Relaxed crystal structures

Sc2As (P4/nmm), relaxed in r2SCAN:
{"group": "P4/nmm", "origin": 1, "cell": {"a": 3.991, "c": 7.487}, "sites": [["Sc", "2a", 0, 0, 0], ["Sc", "2c", 0, 0.5, 0.3542], ["As", "2c", 0, 0.5, 0.7221]]}

Sc2As (I4/mmm), relaxed in r2SCAN:
{"group": "I4/mmm", "cell": {"a": 3.994, "c": 15}, "sites": [["Sc", "4c", 0, 0.5, 0], ["Sc", "4e", 0, 0, 0.3207], ["As", "4e", 0, 0, 0.1367]]}

Sc2Te (P4/nmm), relaxed in r2SCAN:
{"group": "P4/nmm", "origin": 1, "cell": {"a": 4.116, "c": 8.07}, "sites": [["Sc", "2a", 0, 0, 0], ["Sc", "2c", 0, 0.5, 0.3637], ["Te", "2c", 0, 0.5, 0.7275]]}

Sc15As8 (P-4m2), relaxed in r2SCAN:
{"group": "P-4m2", "cell": {"a": 7.842, "c": 7.568}, "sites": [["Sc", "1b", 0.5, 0.5, 0], ["Sc", "2g", 0, 0.5, 0.0043], ["Sc", "4h", 0.2181, 0.2181, 0], ["Sc", "4j", 0.2435, 0, 0.6458], ["Sc", "4k", 0.2507, 0.5, 0.6459], ["As", "4j", 0.257, 0, 0.2882], ["As", "4k", 0.2501, 0.5, 0.2742]]}

Sc3As (Cmcm), relaxed in r2SCAN:
{"group": "Cmcm", "cell": {"a": 4.099, "b": 20.151, "c": 4.072}, "sites": [["Sc", "4c", 0, 0.0637, 0.25], ["Sc", "4c", 0, 0.4324, 0.25], ["Sc", "4c", 0, 0.6963, 0.25], ["As", "4c", 0, 0.8329, 0.25]]}

Sc3As (Pnma), relaxed in r2SCAN:
{"group": "Pnma", "cell": {"a": 6.877, "b": 8.632, "c": 5.864}, "sites": [["Sc", "4c", 0.0236, 0.25, 0.1417], ["Sc", "8d", 0.1803, 0.0473, 0.6432], ["As", "4c", 0.3744, 0.25, 0.9199]]}

Sc5As2 (Cmcm), relaxed in r2SCAN:
{"group": "Cmcm", "cell": {"a": 4.044, "b": 35.169, "c": 4.029}, "sites": [["Sc", "4c", 0, 0.0365, 0.25], ["Sc", "4c", 0, 0.4609, 0.25], ["Sc", "4c", 0, 0.6132, 0.25], ["Sc", "4c", 0, 0.825, 0.25], ["Sc", "4c", 0, 0.2499, 0.25], ["As", "4c", 0, 0.9035, 0.25], ["As", "4c", 0, 0.6912, 0.25]]}

Sc5As2 (Cmcm), relaxed in PBEsol:
{"group": "Cmcm", "cell": {"a": 3.992, "b": 34.872, "c": 3.976}, "sites": [["Sc", "4c", 0, 0.0367, 0.25], ["Sc", "4c", 0, 0.4612, 0.25], ["Sc", "4c", 0, 0.6134, 0.25], ["Sc", "4c", 0, 0.825, 0.25], ["Sc", "4c", 0, 0.2499, 0.25], ["As", "4c", 0, 0.9037, 0.25], ["As", "4c", 0, 0.6915, 0.25]]}

Sc5As3 (Pnma), relaxed in r2SCAN:
{"group": "Pnma", "cell": {"a": 10.751, "b": 8.137, "c": 7.244}, "sites": [["Sc", "8d", 0.0717, 0.0532, 0.6902], ["Sc", "4c", 0.2219, 0.25, 0.3346], ["Sc", "4c", 0.2941, 0.25, 0.8487], ["Sc", "4c", 0.504, 0.25, 0.4706], ["As", "8d", 0.1725, 0.9906, 0.0627], ["As", "4c", 0.9817, 0.25, 0.4163]]}

Sc2As (Ccce), relaxed in r2SCAN:
{"group": "Ccce", "origin": 1, "cell": {"a": 21.761, "b": 5.876, "c": 5.876}, "sites": [["Sc", "16i", 0.081, 0.2115, 0.2882], ["Sc", "8e", 0.2998, 0, 0], ["As", "8e", 0.1742, 0, 0], ["As", "4a", 0, 0, 0]]}

Sc4As3 (I-43d), relaxed in r2SCAN:
{"group": "I-43d", "cell": {"a": 8.181}, "sites": [["Sc", "16c", 0.0698, 0.0698, 0.0698], ["As", "12a", 0.375, 0, 0.25]]}
